Relaxed structures: R-3c LaCuO3(10-14) on Fm-3m Al(110)

1 cell of LaCuO3(10-14) on 4 of Al(110), with [1-210] along [1-10]; the film is strained by +3.5% and +2.9% in the plane and −2.1% along its normal. The learned potential PET-MAD placed the film on the substrate, for up to three pairs of terminations. DFT then relaxed up to 6 Å on each side of the interface, with the rest of the substrate held and the rest of the film rigid, and the same atoms of each slab alone.

The interface (36 Al, 10 Cu, 10 La and 30 O atoms), relaxed in r2SCAN+rVV10:
86
Lattice="5.6254 0 0 0 7.9555 0 0 0 40.32" pbc="T T F"
Al 0 0.001 7.071
Al 2.812 0.001 7.071
Al 0 3.978 7.071
Al 2.812 3.978 7.071
Al 1.406 1.988 8.39
Al 4.218 1.988 8.39
Al 1.406 5.965 8.39
Al 4.218 5.965 8.39
Al 0.001 3.976 9.863
Al 2.814 3.976 9.863
Al 0.001 7.954 9.863
Al 2.814 7.954 9.863
Al 1.407 1.987 11.232
Al 4.22 1.987 11.232
Al 1.407 5.965 11.232
Al 4.22 5.965 11.232
Al 0 0 12.673
Al 2.813 0 12.673
Al 0 3.978 12.673
Al 2.813 3.978 12.673
Al 1.413 2.003 14.047
Al 4.225 1.997 14.063
Al 1.391 5.961 14.142
Al 4.199 5.955 14.126
Al 5.618 7.936 15.518
Al 0.014 4.025 15.61
Al 2.805 4.029 15.637
Al 2.817 7.953 15.557
Al 1.422 1.967 16.77
Al 4.256 2.048 16.789
Al 4.217 6 16.918
Al 1.406 6.038 17.04
Al 2.771 0.383 18.474
O 4.22 1.451 18.485
Al 0.229 1.574 19.223
Al 0.578 4.93 19.402
Al 3.061 5.8 19.501
O 0.345 3.241 19.611
O 2.949 7.513 19.996
O 4.683 5.46 20.122
O 0.159 0.888 20.835
Cu 1.852 5.176 21.512
Cu 1.718 1.208 21.73
La 4.671 3.362 21.85
La 4.543 7.197 21.973
O 3.196 1.629 22.631
O 3.311 5.019 22.805
O 0.499 5.619 22.795
O 5.313 3.049 24.079
Cu 4.786 5.174 24.296
O 4.388 7.327 24.347
Cu 4.861 1.21 24.355
La 2.074 3.072 24.589
La 1.97 6.914 24.62
O 0.866 0.911 25.451
O 3.334 4.927 25.561
O 0.509 5.366 25.746
O 3.502 1.561 25.788
Cu 2.04 1.197 27.052
O 1.734 3.186 27.05
La 4.856 3.185 27.051
Cu 2.042 5.175 27.051
O 2.346 7.162 27.051
La 4.85 7.164 27.051
O 0.48 0.993 28.228
O 3.603 4.972 28.228
O 3.318 1.455 28.422
O 0.797 5.46 28.573
Cu 4.846 1.244 29.659
O 5.183 3.214 29.664
La 2.024 3.251 29.664
Cu 4.873 5.216 29.68
O 4.559 7.223 29.717
La 1.982 7.257 29.735
O 3.352 5.015 30.73
O 3.443 1.49 30.843
O 0.639 1.031 31.21
O 0.506 5.438 31.367
La 4.76 3.268 32.247
O 2.272 7.212 32.213
Cu 2.16 1.273 32.335
O 1.717 3.252 32.263
Cu 2.122 5.222 32.335
La 4.649 7.226 32.32
O 3.753 1.346 33.304
O 3.738 5.157 33.258

The strained slab of R-3c LaCuO3(10-14) alone (10 Cu, 10 La and 30 O atoms), relaxed in r2SCAN+rVV10:
50
Lattice="5.6254 0 0 0 7.9555 0 0 0 25.6" pbc="T T F"
O 3.678 5.058 6.523
O 3.664 1.254 6.571
Cu 2.078 1.183 7.498
Cu 2.102 5.133 7.482
La 4.599 7.13 7.514
La 4.695 3.149 7.602
O 1.705 3.156 7.616
O 2.236 7.142 7.635
O 0.474 0.982 8.466
O 0.565 5.35 8.563
O 3.392 4.891 9.009
O 3.326 1.401 9.105
La 1.925 7.099 10.105
O 4.491 7.132 10.099
Cu 4.823 1.185 10.171
La 1.973 3.15 10.19
O 5.118 3.189 10.203
Cu 4.794 5.155 10.175
O 0.727 0.932 11.285
O 3.3 4.945 11.468
O 0.508 5.454 11.507
O 3.529 1.404 11.653
Cu 1.984 1.217 12.796
O 1.678 3.206 12.794
La 4.8 3.205 12.796
Cu 1.985 5.194 12.796
O 2.29 7.182 12.795
La 4.794 7.183 12.795
O 0.423 1.013 13.972
O 3.547 4.992 13.972
O 3.262 1.475 14.166
O 0.741 5.48 14.317
Cu 4.79 1.264 15.404
O 5.127 3.233 15.408
La 1.968 3.271 15.408
Cu 4.817 5.236 15.425
O 4.502 7.243 15.462
La 1.926 7.277 15.479
O 3.296 5.035 16.475
O 3.386 1.51 16.587
O 0.583 1.051 16.955
O 0.45 5.457 17.111
O 1.661 3.272 18.008
La 4.704 3.287 17.991
O 2.216 7.232 17.958
Cu 2.104 1.292 18.079
Cu 2.066 5.241 18.08
La 4.593 7.245 18.064
O 3.697 1.366 19.049
O 3.682 5.176 19.002

The interface (36 Al, 10 Cu, 10 La and 30 O atoms), relaxed in r2SCAN+rVV10:
86
Lattice="5.6254 0 0 0 7.9555 0 0 0 40.32" pbc="T T F"
Al 0 0.001 6.999
Al 2.812 0.001 6.999
Al 0 3.978 6.999
Al 2.812 3.978 6.999
Al 1.406 1.988 8.318
Al 4.218 1.988 8.318
Al 1.406 5.965 8.318
Al 4.218 5.965 8.318
Al 0.001 3.976 9.791
Al 2.814 3.976 9.791
Al 0.001 7.954 9.791
Al 2.814 7.954 9.791
Al 1.407 1.987 11.16
Al 4.22 1.987 11.16
Al 1.407 5.965 11.16
Al 4.22 5.965 11.16
Al 0 0 12.601
Al 2.813 0 12.601
Al 0 3.978 12.601
Al 2.813 3.978 12.601
Al 4.237 1.994 13.972
Al 1.407 1.998 14.128
Al 1.459 5.957 14.05
Al 4.203 5.966 14.065
Al 0.007 4.046 15.387
Al 2.844 0.037 15.454
Al 0.097 7.874 15.456
Al 2.82 3.969 15.634
Al 4.554 1.941 16.605
Al 4.141 6.072 16.921
Al 1.342 5.99 16.99
Al 1.76 1.924 17.238
Al 5.625 3.961 18.114
Al 5.471 7.889 18.41
O 2.588 1.319 18.797
Al 2.654 7.428 18.752
O 4.656 3.621 19.491
Al 3.871 2.109 19.819
O 5.108 0.81 19.923
O 2.558 6.89 20.407
O 2.9 2.437 21.279
Cu 4.215 6.765 21.33
La 1.383 0.635 21.909
La 1.738 4.933 21.902
O 0.168 6.513 22.232
Cu 4.378 2.786 22.257
O 0.338 3.196 22.906
O 3.01 7.133 23.04
O 2.133 4.783 24.213
O 1.226 0.839 24.284
Cu 1.678 2.795 24.349
Cu 1.688 6.795 24.39
La 4.405 0.586 24.729
La 4.557 4.685 24.756
O 3.24 2.535 25.461
O 0.175 6.531 25.524
O 0.367 3.146 25.943
O 3.006 7.036 25.959
La 1.674 0.845 27.167
O 4.795 0.843 27.167
Cu 4.489 2.833 27.168
La 1.679 4.822 27.167
O 4.184 4.822 27.166
Cu 4.491 6.811 27.168
O 2.929 2.63 28.344
O 0.427 6.609 28.344
O 0.11 3.086 28.686
O 3.247 7.062 28.688
O 1.378 0.9 29.831
La 4.489 0.887 29.818
Cu 1.661 2.879 29.804
O 1.978 4.878 29.831
La 4.492 4.864 29.818
Cu 1.694 6.856 29.803
O 3.192 2.699 30.844
O 0.167 6.677 30.845
O 0.356 3.155 31.515
O 3 7.135 31.516
La 1.625 1.013 32.422
O 4.779 0.982 32.376
La 1.732 4.992 32.421
O 4.205 4.962 32.373
Cu 4.332 2.981 32.457
Cu 4.648 6.959 32.46
O 2.727 2.89 33.383
O 0.625 6.867 33.389

The strained slab of R-3c LaCuO3(10-14) alone (10 Cu, 10 La and 30 O atoms), relaxed in r2SCAN+rVV10:
50
Lattice="5.6254 0 0 0 7.9555 0 0 0 25.6" pbc="T T F"
O 0.646 2.748 6.596
O 2.79 6.726 6.597
Cu 4.68 2.667 7.523
Cu 4.381 6.644 7.524
La 1.663 0.649 7.558
O 4.793 0.686 7.624
La 1.772 4.626 7.558
O 4.269 4.663 7.624
O 3.021 2.503 8.482
O 0.416 6.48 8.484
O 0.199 2.907 9.14
O 3.237 6.883 9.141
La 4.539 0.767 10.148
La 4.521 4.745 10.147
O 1.453 0.759 10.152
Cu 1.744 2.753 10.175
O 1.983 4.736 10.154
Cu 1.691 6.731 10.175
O 3.324 2.573 11.278
O 0.11 6.552 11.279
O 0.52 2.966 11.685
O 2.913 6.945 11.685
La 1.713 0.823 12.786
O 4.835 0.822 12.786
Cu 4.529 2.812 12.787
La 1.719 4.801 12.787
O 4.223 4.801 12.786
Cu 4.53 6.79 12.787
O 2.968 2.608 13.963
O 0.467 6.588 13.963
O 0.15 3.065 14.306
O 3.287 7.041 14.308
La 4.529 0.865 15.437
Cu 1.7 2.857 15.423
La 4.531 4.843 15.438
Cu 1.734 6.835 15.422
O 1.418 0.878 15.45
O 2.017 4.857 15.451
O 3.232 2.678 16.463
O 0.206 6.655 16.464
O 0.395 3.134 17.134
O 3.039 7.114 17.135
La 1.665 0.992 18.041
O 4.819 0.961 17.995
O 4.244 4.941 17.992
La 1.772 4.971 18.041
Cu 4.372 2.96 18.076
Cu 4.688 6.938 18.079
O 2.767 2.869 19.003
O 0.665 6.845 19.008
